Relaxed structures from a DFT study of the etch step *AlCl + HCl(g) → *AlCl-Cl + H (on 1 Cl) (HCl splitting its H-Cl bond) on chlorinated α-Al2O3(0001), with 5.1 terminal Cl and 5.1 bridging OH per nm²

They can include metastable forms, forms that only their symmetry keeps from distorting, and reference structures, such as a clean host or a free molecule. Many lattices were held, and may come from another functional. Learned potentials proposed many of the starting structures, and made any amorphous part.

A slab (56 Al, 15 Cl, 15 H and 84 O atoms), relaxed in r2SCAN+rVV10 with the first 49 atoms held:
170
Lattice="12.5758 0 0 -6.2879 10.891 0 0 0 27.5" pbc="T T F"
Cl 7.958 1.451 6
Cl 3.473 2.996 6
Cl -1.035 4.543 6
Cl 7.07 6.114 6
Cl 2.557 7.667 6
Cl -1.926 9.218 6
Cl 6.163 10.778 6
H 1.761 1.189 7.833
H 9.84 2.75 7.829
H 5.354 4.301 7.833
H 0.86 5.86 7.831
H -3.632 7.416 7.831
H 4.453 8.972 7.831
H -0.038 10.528 7.832
Al 7.937 1.525 8.087
Al 3.446 3.079 8.087
Al -1.046 4.635 8.087
Al 7.04 6.192 8.087
Al 2.547 7.748 8.087
Al -1.944 9.303 8.087
Al 6.141 10.86 8.087
O 1.212 1.088 8.631
O 9.296 2.645 8.631
O 4.805 4.2 8.631
O 0.312 5.756 8.629
O -4.177 7.312 8.631
O 3.905 8.868 8.629
O -0.585 10.424 8.63
O 10.987 0.624 8.8
O 3.785 1.535 8.829
O 6.496 2.179 8.801
O -0.706 3.09 8.828
O 2.005 3.735 8.8
O 7.377 4.646 8.828
O -2.487 5.291 8.801
O 2.886 6.202 8.827
O 5.598 6.847 8.8
O -1.605 7.758 8.828
O 1.106 8.403 8.801
O 6.479 9.314 8.828
O -3.385 9.959 8.801
O 1.988 10.87 8.827
Al 5.338 1.126 9.641
Al 0.847 2.682 9.64
Al 8.931 4.238 9.641
Al 4.44 5.794 9.639
Al -0.051 7.349 9.64
Al -4.543 8.906 9.64
Al 3.542 10.462 9.64
Al 2.734 0.52 9.984
Al 10.819 2.076 9.983
Al 6.327 3.632 9.984
Al 1.836 5.188 9.984
Al -2.656 6.744 9.983
Al 5.428 8.3 9.983
Al 0.937 9.856 9.984
O 4.308 0.08 10.877
O 6.745 0.548 10.911
O 9.609 0.964 10.922
O -0.183 1.635 10.877
O 2.254 2.102 10.91
O 5.119 2.52 10.923
O 7.901 3.191 10.878
O 10.337 3.658 10.909
O 0.627 4.076 10.921
O 3.41 4.747 10.877
O 5.846 5.214 10.909
O 8.711 5.631 10.921
O -1.081 6.303 10.877
O 1.355 6.77 10.909
O 4.219 7.188 10.921
O 7.002 7.859 10.876
O -3.137 8.325 10.908
O -0.271 8.743 10.921
O 2.511 9.415 10.878
O 4.947 9.882 10.909
O -4.763 10.299 10.921
Al 12.561 0.003 11.734
Al 8.071 1.56 11.737
Al 3.579 3.115 11.735
Al -0.912 4.671 11.734
Al 7.171 6.228 11.733
Al 2.68 7.784 11.735
Al -1.811 9.339 11.733
Al 5.407 1.03 12.24
Al 0.915 2.586 12.239
Al 8.999 4.143 12.239
Al 4.506 5.698 12.238
Al 0.017 7.254 12.239
Al -4.476 8.81 12.238
Al 3.608 10.366 12.239
O 8.357 0.071 13.055
O 11.224 0.488 13.064
O 1.086 0.954 13.097
O 3.868 1.626 13.053
O 6.732 2.045 13.07
O 9.168 2.512 13.1
O -0.625 3.181 13.051
O 2.241 3.6 13.065
O 4.677 4.066 13.098
O 7.458 4.737 13.05
O -2.25 5.156 13.063
O 0.187 5.622 13.098
O 2.968 6.293 13.053
O 5.832 6.711 13.064
O 8.27 7.178 13.094
O -1.523 7.848 13.051
O 1.342 8.268 13.066
O 3.779 8.734 13.099
O 6.56 9.405 13.051
O -3.15 9.822 13.06
O -0.711 10.29 13.097
Al 2.659 0.511 13.995
Al 10.743 2.069 13.994
Al 6.25 3.627 13.993
Al 1.76 5.181 13.996
Al -2.733 6.737 13.993
Al 5.353 8.293 13.995
Al 0.861 9.85 13.997
Al 8.137 1.467 14.336
Al 3.647 3.02 14.33
Al -0.844 4.577 14.329
Al 7.238 6.133 14.326
Al 2.748 7.688 14.331
Al -1.744 9.242 14.326
Al -6.234 10.8 14.329
O 9.692 1.051 15.146
O 0.708 4.163 15.148
O 8.789 5.72 15.139
O -0.192 8.832 15.148
O -4.684 10.386 15.148
O 6.98 0.415 15.183
O 2.49 1.967 15.175
O 5.202 2.609 15.153
O -2 3.522 15.173
O 6.084 5.078 15.173
O 1.59 6.636 15.176
O 4.301 7.275 15.151
O -2.901 8.19 15.172
O 5.185 9.746 15.174
O -0.313 1.499 15.347
O 3.278 4.612 15.346
O -1.213 6.166 15.349
O 6.871 7.723 15.345
O 2.381 9.28 15.349
O -2.118 10.834 15.328
O 7.78 3.058 15.366
Al 5.526 1.057 15.886
Al 1.046 2.618 15.887
Al 9.139 4.184 15.888
Al 4.64 5.728 15.887
Al 0.145 7.286 15.888
Al -4.344 8.841 15.887
Al 3.742 10.398 15.888
H 11.719 1.389 16.149
H 2.735 4.502 16.149
H 6.326 7.616 16.146
H -2.651 10.728 16.139
H 7.218 2.959 16.155
H -1.753 6.052 16.154
H 1.836 9.172 16.15
Cl 5.4 1.075 17.968
Cl 1.038 2.702 17.973
Cl 9.204 4.356 17.968
Cl 4.634 5.787 17.973
Cl 0.133 7.37 17.973
Cl -4.356 8.915 17.972
Cl 3.738 10.493 17.971
Cl 7.891 1.853 20.356
H 9.002 2.412 20.652

A slab (56 Al, 15 Cl, 15 H and 84 O atoms), relaxed in r2SCAN+rVV10 with the first 49 atoms held:
170
Lattice="12.5758 0 0 -6.2879 10.891 0 0 0 27.5" pbc="T T F"
Cl 7.958 1.451 6
Cl 3.473 2.996 6
Cl -1.035 4.543 6
Cl 7.07 6.114 6
Cl 2.557 7.667 6
Cl -1.926 9.218 6
Cl 6.163 10.778 6
H 1.761 1.189 7.833
H 9.84 2.75 7.829
H 5.354 4.301 7.833
H 0.86 5.86 7.831
H -3.632 7.416 7.831
H 4.453 8.972 7.831
H -0.038 10.528 7.832
Al 7.937 1.525 8.087
Al 3.446 3.079 8.087
Al -1.046 4.635 8.087
Al 7.04 6.192 8.087
Al 2.547 7.748 8.087
Al -1.944 9.303 8.087
Al 6.141 10.86 8.087
O 1.212 1.088 8.631
O 9.296 2.645 8.631
O 4.805 4.2 8.631
O 0.312 5.756 8.629
O -4.177 7.312 8.631
O 3.905 8.868 8.629
O -0.585 10.424 8.63
O 10.987 0.624 8.8
O 3.785 1.535 8.829
O 6.496 2.179 8.801
O -0.706 3.09 8.828
O 2.005 3.735 8.8
O 7.377 4.646 8.828
O -2.487 5.291 8.801
O 2.886 6.202 8.827
O 5.598 6.847 8.8
O -1.605 7.758 8.828
O 1.106 8.403 8.801
O 6.479 9.314 8.828
O -3.385 9.959 8.801
O 1.988 10.87 8.827
Al 5.338 1.126 9.641
Al 0.847 2.682 9.64
Al 8.931 4.238 9.641
Al 4.44 5.794 9.639
Al -0.051 7.349 9.64
Al -4.543 8.906 9.64
Al 3.542 10.462 9.64
Al 2.732 0.522 9.984
Al 10.818 2.078 9.985
Al 6.325 3.629 9.984
Al 1.837 5.186 9.984
Al -2.655 6.743 9.983
Al 5.428 8.3 9.984
Al 0.937 9.857 9.982
O 4.304 0.082 10.876
O 6.743 0.546 10.903
O 9.607 0.963 10.916
O -0.186 1.638 10.878
O 2.251 2.103 10.91
O 5.116 2.521 10.919
O 7.9 3.197 10.88
O 10.339 3.666 10.916
O 0.626 4.074 10.921
O 3.413 4.745 10.878
O 5.849 5.211 10.912
O 8.714 5.633 10.925
O -1.088 6.302 10.883
O 1.354 6.77 10.904
O 4.222 7.187 10.917
O 7.007 7.855 10.883
O -3.138 8.323 10.915
O -0.273 8.743 10.918
O 2.511 9.416 10.873
O 4.949 9.882 10.907
O -4.763 10.298 10.92
Al 12.562 0.005 11.73
Al 8.067 1.559 11.734
Al 3.579 3.111 11.742
Al -0.908 4.672 11.743
Al 7.174 6.219 11.724
Al 2.681 7.785 11.729
Al -1.809 9.346 11.73
Al 5.406 1.035 12.24
Al 0.911 2.591 12.242
Al 8.997 4.133 12.249
Al 4.504 5.689 12.24
Al 0.021 7.257 12.235
Al -4.474 8.804 12.243
Al 3.603 10.373 12.237
O 2.966 6.295 13.04
O -1.525 7.858 13.043
O 8.351 0.069 13.054
O 11.224 0.49 13.059
O 1.084 0.958 13.094
O 3.866 1.634 13.053
O 6.727 2.044 13.051
O 9.181 2.497 13.073
O -0.636 3.189 13.062
O 2.24 3.604 13.063
O 4.689 4.066 13.111
O 7.475 4.759 13.077
O -2.284 5.155 13.11
O 0.175 5.615 13.077
O 5.832 6.721 13.053
O 8.283 7.161 13.135
O 1.339 8.273 13.06
O 3.773 8.738 13.086
O 6.564 9.403 13.05
O -3.157 9.819 13.066
O -0.717 10.293 13.088
Al 2.66 0.526 13.998
Al 10.734 2.07 14.003
Al 6.274 3.615 14.034
Al 1.749 5.182 13.981
Al -2.681 6.752 13.98
Al 5.336 8.308 13.981
Al 0.852 9.859 14.007
Al 8.135 1.48 14.323
Al 3.656 3.028 14.343
Al 7.173 6.143 14.301
Al 2.74 7.692 14.319
Al -1.761 9.254 14.323
Al 6.332 10.81 14.319
Al -0.859 4.58 14.353
O 9.684 1.043 15.143
O 0.704 4.167 15.147
O 1.584 6.63 15.143
O 4.296 7.284 15.132
O -0.216 8.84 15.13
O -4.695 10.409 15.149
O 6.977 0.43 15.185
O 2.485 1.979 15.173
O 5.199 2.604 15.178
O 7.779 3.112 15.214
O -2.006 3.509 15.212
O 6.055 5.098 15.182
O -2.931 8.174 15.178
O 5.18 9.748 15.159
O -0.315 1.496 15.346
O 8.723 5.685 15.314
O -1.206 6.189 15.301
O 6.874 7.719 15.346
O -2.132 10.842 15.299
O 3.272 4.617 15.357
O 2.37 9.269 15.358
Al 5.528 1.054 15.915
Al 1.04 2.623 15.889
Al 4.615 5.748 15.899
Al 0.15 7.299 15.863
Al -4.368 8.879 15.881
Al 3.733 10.39 15.89
H 7.328 2.917 16.069
H 2.707 4.514 16.144
H 8.808 6.236 16.118
H 6.304 7.637 16.135
H -2.625 10.752 16.137
H 11.731 1.366 16.155
Al 9.232 3.957 16.242
H -1.646 5.945 16.205
H 1.863 9.105 16.181
Cl -2.416 5.381 17.738
Cl 8.388 2.775 17.865
Cl 0.446 7.567 17.916
Cl 5.196 0.856 17.969
Cl 1.007 2.709 17.973
Cl 4.623 5.888 17.978
Cl -4.436 8.823 17.963
Cl 3.833 10.41 17.971

A slab (56 Al, 15 Cl, 15 H and 84 O atoms), relaxed in r2SCAN+rVV10 with the first 49 atoms held:
170
Lattice="12.5758 0 0 -6.2879 10.891 0 0 0 27.5" pbc="T T F"
Cl 7.958 1.451 6
Cl 3.473 2.996 6
Cl -1.035 4.543 6
Cl 7.07 6.114 6
Cl 2.557 7.667 6
Cl -1.926 9.218 6
Cl 6.163 10.778 6
H 1.761 1.189 7.833
H 9.84 2.75 7.829
H 5.354 4.301 7.833
H 0.86 5.86 7.831
H -3.632 7.416 7.831
H 4.453 8.972 7.831
H -0.038 10.528 7.832
Al 7.937 1.525 8.087
Al 3.446 3.079 8.087
Al -1.046 4.635 8.087
Al 7.04 6.192 8.087
Al 2.547 7.748 8.087
Al -1.944 9.303 8.087
Al 6.141 10.86 8.087
O 1.212 1.088 8.631
O 9.296 2.645 8.631
O 4.805 4.2 8.631
O 0.312 5.756 8.629
O -4.177 7.312 8.631
O 3.905 8.868 8.629
O -0.585 10.424 8.63
O 10.987 0.624 8.8
O 3.785 1.535 8.829
O 6.496 2.179 8.801
O -0.706 3.09 8.828
O 2.005 3.735 8.8
O 7.377 4.646 8.828
O -2.487 5.291 8.801
O 2.886 6.202 8.827
O 5.598 6.847 8.8
O -1.605 7.758 8.828
O 1.106 8.403 8.801
O 6.479 9.314 8.828
O -3.385 9.959 8.801
O 1.988 10.87 8.827
Al 5.338 1.126 9.641
Al 0.847 2.682 9.64
Al 8.931 4.238 9.641
Al 4.44 5.794 9.639
Al -0.051 7.349 9.64
Al -4.543 8.906 9.64
Al 3.542 10.462 9.64
Al 2.732 0.522 9.984
Al 10.818 2.078 9.985
Al 6.325 3.629 9.983
Al 1.837 5.186 9.984
Al -2.655 6.744 9.983
Al 5.428 8.3 9.984
Al 0.937 9.857 9.982
O 4.304 0.082 10.876
O 6.743 0.547 10.903
O 9.607 0.963 10.916
O -0.186 1.638 10.878
O 2.251 2.103 10.91
O 5.115 2.521 10.918
O 7.9 3.198 10.88
O 10.339 3.667 10.916
O 0.627 4.074 10.921
O 3.413 4.745 10.878
O 5.849 5.211 10.912
O 8.714 5.634 10.925
O -1.088 6.302 10.883
O 1.353 6.771 10.904
O 4.222 7.187 10.917
O 7.006 7.855 10.884
O -3.139 8.323 10.915
O -0.273 8.743 10.917
O 2.511 9.416 10.873
O 4.949 9.882 10.907
O -4.764 10.298 10.919
Al 12.562 0.006 11.73
Al 8.067 1.56 11.734
Al 3.579 3.113 11.742
Al -0.907 4.672 11.744
Al 7.174 6.219 11.723
Al 2.68 7.785 11.729
Al -1.809 9.346 11.73
Al 5.406 1.036 12.239
Al 0.91 2.592 12.242
Al 8.997 4.134 12.249
Al 4.504 5.69 12.24
Al 0.021 7.258 12.235
Al -4.474 8.804 12.243
Al 3.602 10.373 12.237
O 6.726 2.045 13.05
O 2.966 6.295 13.039
O -1.524 7.859 13.042
O 8.35 0.069 13.054
O 11.223 0.49 13.059
O 1.084 0.959 13.093
O 3.866 1.635 13.053
O 9.181 2.497 13.072
O -0.636 3.19 13.063
O 2.24 3.605 13.063
O 4.688 4.067 13.11
O 7.475 4.761 13.077
O -2.285 5.156 13.111
O 0.175 5.616 13.078
O 5.832 6.722 13.053
O 8.283 7.162 13.136
O 1.338 8.273 13.06
O 3.773 8.739 13.085
O 6.563 9.403 13.051
O -3.158 9.821 13.067
O -0.717 10.294 13.088
Al 2.659 0.528 13.998
Al 10.732 2.071 14.003
Al 6.274 3.615 14.033
Al 1.75 5.182 13.983
Al -2.679 6.754 13.979
Al 5.336 8.309 13.98
Al 0.851 9.86 14.007
Al 8.133 1.481 14.323
Al 3.656 3.029 14.342
Al 7.173 6.145 14.301
Al 2.74 7.694 14.318
Al -1.761 9.256 14.324
Al 6.331 10.811 14.319
Al -0.859 4.58 14.355
O 9.683 1.046 15.144
O 0.704 4.168 15.15
O 1.586 6.631 15.143
O 4.295 7.288 15.132
O -0.217 8.842 15.13
O -4.696 10.41 15.149
O 6.976 0.431 15.186
O 2.484 1.981 15.173
O 5.198 2.606 15.177
O 7.779 3.112 15.208
O -2.009 3.511 15.212
O 6.052 5.1 15.18
O -2.93 8.174 15.178
O 5.179 9.75 15.16
O -0.318 1.497 15.343
O 8.723 5.687 15.321
O -1.205 6.191 15.299
O 6.873 7.722 15.346
O -2.133 10.843 15.299
O 3.273 4.619 15.357
O 2.369 9.27 15.357
Al 5.528 1.056 15.916
Al 1.038 2.622 15.89
Al 4.614 5.752 15.898
Al 0.151 7.301 15.863
Al -4.367 8.88 15.881
Al 3.732 10.392 15.889
H 7.328 2.923 16.066
H 2.709 4.514 16.144
H 8.809 6.243 16.121
H 6.301 7.64 16.133
H -2.625 10.753 16.138
H 11.73 1.367 16.153
Al 9.227 3.966 16.239
H -1.642 5.943 16.207
H 1.863 9.106 16.18
Cl -2.394 5.373 17.737
Cl 8.348 2.815 17.868
Cl 0.45 7.573 17.915
Cl 5.188 0.866 17.97
Cl 0.999 2.696 17.974
Cl 4.631 5.908 17.976
Cl -4.425 8.826 17.964
Cl 3.824 10.417 17.971

A slab (56 Al, 15 Cl, 15 H and 84 O atoms), relaxed in r2SCAN+rVV10 with the first 49 atoms held:
170
Lattice="12.5758 0 0 -6.2879 10.891 0 0 0 27.5" pbc="T T F"
Cl 7.958 1.451 6
Cl 3.473 2.996 6
Cl -1.035 4.543 6
Cl 7.07 6.114 6
Cl 2.557 7.667 6
Cl -1.926 9.218 6
Cl 6.163 10.778 6
H 1.761 1.189 7.833
H 9.84 2.75 7.829
H 5.354 4.301 7.833
H 0.86 5.86 7.831
H -3.632 7.416 7.831
H 4.453 8.972 7.831
H -0.038 10.528 7.832
Al 7.937 1.525 8.087
Al 3.446 3.079 8.087
Al -1.046 4.635 8.087
Al 7.04 6.192 8.087
Al 2.547 7.748 8.087
Al -1.944 9.303 8.087
Al 6.141 10.86 8.087
O 1.212 1.088 8.631
O 9.296 2.645 8.631
O 4.805 4.2 8.631
O 0.312 5.756 8.629
O -4.177 7.312 8.631
O 3.905 8.868 8.629
O -0.585 10.424 8.63
O 10.987 0.624 8.8
O 3.785 1.535 8.829
O 6.496 2.179 8.801
O -0.706 3.09 8.828
O 2.005 3.735 8.8
O 7.377 4.646 8.828
O -2.487 5.291 8.801
O 2.886 6.202 8.827
O 5.598 6.847 8.8
O -1.605 7.758 8.828
O 1.106 8.403 8.801
O 6.479 9.314 8.828
O -3.385 9.959 8.801
O 1.988 10.87 8.827
Al 5.338 1.126 9.641
Al 0.847 2.682 9.64
Al 8.931 4.238 9.641
Al 4.44 5.794 9.639
Al -0.051 7.349 9.64
Al -4.543 8.906 9.64
Al 3.542 10.462 9.64
Al 2.735 0.521 9.984
Al 10.817 2.077 9.983
Al 6.327 3.632 9.986
Al 1.836 5.188 9.986
Al -2.658 6.747 9.983
Al 5.429 8.296 9.982
Al 0.935 9.857 9.982
O 4.308 0.082 10.874
O 6.746 0.547 10.904
O 9.608 0.965 10.92
O -0.188 1.639 10.886
O 2.25 2.104 10.91
O 5.118 2.521 10.918
O 7.906 3.193 10.878
O 10.343 3.664 10.919
O 0.62 4.069 10.93
O 3.407 4.745 10.878
O 5.845 5.215 10.905
O 8.719 5.632 10.927
O -1.09 6.304 10.883
O 1.349 6.769 10.907
O 4.217 7.188 10.915
O 7.006 7.857 10.876
O -3.136 8.328 10.907
O -0.273 8.742 10.921
O 2.509 9.415 10.877
O 4.946 9.879 10.902
O -4.762 10.301 10.915
Al 8.068 1.56 11.734
Al 3.579 3.115 11.737
Al -0.915 4.681 11.73
Al 7.173 6.225 11.736
Al 2.679 7.779 11.734
Al -1.811 9.343 11.733
Al 6.277 10.886 11.721
Al 5.409 1.038 12.237
Al 0.91 2.586 12.246
Al 4.51 5.696 12.24
Al 0.011 7.266 12.245
Al -4.466 8.801 12.241
Al 3.599 10.356 12.229
Al 8.994 4.151 12.251
O 11.228 0.471 13.043
O 3.867 1.634 13.048
O 7.455 4.759 13.041
O 2.967 6.296 13.044
O 6.566 9.405 13.042
O 8.363 0.083 13.061
O 1.09 0.956 13.098
O 6.737 2.05 13.05
O 9.197 2.521 13.094
O -0.647 3.173 13.107
O 2.231 3.6 13.069
O 4.683 4.066 13.098
O -2.261 5.133 13.128
O 0.189 5.611 13.075
O 5.83 6.724 13.051
O 8.281 7.181 13.11
O -1.531 7.848 13.059
O 1.342 8.278 13.065
O 3.776 8.736 13.092
O -3.151 9.828 13.056
O -0.708 10.299 13.086
Al 10.74 2.005 13.945
Al 2.674 0.514 14.001
Al 6.277 3.634 14.017
Al 1.762 5.181 13.992
Al 5.348 8.297 13.99
Al 0.859 9.873 14.006
Al -2.734 6.747 14.071
Al 8.134 1.509 14.336
Al 3.664 3.027 14.329
Al -0.849 4.633 14.317
Al 7.221 6.151 14.32
Al 2.742 7.696 14.326
Al -1.746 9.256 14.318
Al -6.217 10.788 14.309
O 9.696 1.072 15.137
O 1.58 6.631 15.148
O 4.292 7.288 15.144
O -0.197 8.856 15.129
O 6.989 0.444 15.194
O 2.505 1.977 15.179
O 5.204 2.618 15.161
O 7.791 3.114 15.236
O 0.671 4.156 15.162
O 6.055 5.11 15.161
O 8.738 5.763 15.2
O -2.901 8.227 15.194
O 5.177 9.764 15.154
O -4.683 10.4 15.159
O -0.325 1.498 15.331
O -2.057 3.569 15.337
O 3.259 4.62 15.325
O -1.193 6.198 15.32
O 6.848 7.754 15.319
O -2.114 10.856 15.292
O 2.381 9.281 15.375
Al 5.533 1.075 15.909
Al 1.06 2.606 15.873
Al 4.617 5.743 15.891
Al 0.152 7.318 15.872
Al -4.358 8.849 15.901
Al 3.737 10.412 15.879
H 7.274 3.006 16.079
H 2.734 4.529 16.141
H 6.309 7.652 16.124
H -2.609 10.738 16.125
H 11.835 1.233 16.175
H -1.588 3.344 16.162
H -1.613 5.914 16.219
H 1.853 9.124 16.186
Al 8.92 4.386 16.255
Cl -2.136 5.082 17.761
Cl 7.537 3.862 17.862
Cl 0.449 7.632 17.919
Cl 5.227 0.926 17.97
Cl 0.855 2.61 17.951
Cl 4.436 5.805 17.967
Cl -4.493 8.832 17.982
Cl 3.886 10.608 17.952
